Relaxed point defects in W2Li2Mg3HfO12 (R3)

Each is one defect in a periodic cell, named by the atoms that it adds and removes. Nearby atoms may have rearranged, and its site needn't be the most stable one. Unless it was free, the lattice is the bulk crystal's, which may come from another functional.

One O vacancy (Hf4Li8Mg12O47W8, net moment 2 μB), relaxed in r2SCAN+U:
79
Lattice="10.2844 0 0 -5.1422 8.9065 0 5.1422 -2.9688 9.2575" pbc="T T T"
O 8.696 0.209 0.932
O 3.548 0.429 0.896
O 1.032 1.294 0.905
O 6.18 1.313 0.916
O 8.352 2.951 0.927
O 0.84 4.734 0.941
O 6.11 4.653 0.936
O -1.624 5.769 0.931
O 5.774 7.396 0.939
O 3.592 5.696 0.99
O 0.571 7.467 0.959
Li 0.07 3.029 1.655
Li 5.352 2.961 1.849
Li -2.581 7.343 1.775
Li 2.576 7.414 1.791
Hf 7.761 1.469 2.442
Hf 0.003 5.908 2.422
Hf 2.504 1.391 2.487
Hf 5.157 5.923 2.453
O 4.287 1.715 3.322
O 1.535 2.912 3.314
O 1.831 -0.16 3.38
O 7.036 -0.138 3.357
O 9.496 1.667 3.364
O 6.673 2.864 3.357
O -0.704 4.32 3.382
O 4.463 4.301 3.358
O 6.907 6.124 3.382
O 1.737 6.151 3.366
O 4.095 7.323 3.372
O -1.083 7.357 3.355
Li 5.146 0.008 4.025
Li 2.574 4.449 4.02
Li 7.717 4.412 4.045
Li 10.268 -0.032 4.107
W 7.712 -1.495 4.682
W 5.138 2.95 4.684
W 10.293 2.965 4.665
W 7.749 7.375 4.704
O 6.118 -1.384 5.605
O 11.275 -1.386 5.591
O 3.476 -0.167 5.594
O 8.622 -0.165 5.579
O 5.843 1.492 5.554
O 11.016 1.523 5.571
O 3.545 3.06 5.603
O 8.696 3.073 5.572
O 0.918 4.287 5.587
O 6.03 4.292 5.583
O 8.436 5.948 5.627
O 3.274 5.965 5.595
Mg 2.573 1.464 6.428
Mg 7.73 1.469 6.431
Mg 0.024 5.915 6.425
Mg 5.14 5.945 6.409
Mg 5.167 0.003 6.997
Mg 10.292 0.028 6.989
Mg 2.579 4.429 6.966
Mg 7.713 4.428 6.974
O 6.914 2.799 7.837
O 9.599 -1.625 7.919
O 9.24 1.453 7.906
O 1.498 5.846 7.944
O 4.46 -1.658 7.961
O 6.929 0.2 7.964
O 12.07 0.209 7.955
O 4.065 1.427 7.958
O 1.876 2.799 7.953
O 4.333 4.697 7.981
O 9.486 4.654 7.978
O 6.648 5.891 7.958
Mg 7.705 -1.503 8.517
Mg 12.877 -1.476 8.628
Mg 10.297 2.94 8.618
Mg 5.117 2.976 8.644
W 10.307 -2.93 9.218
W 2.581 1.481 9.233
W 7.684 1.591 9.203
W 0.013 5.922 9.231
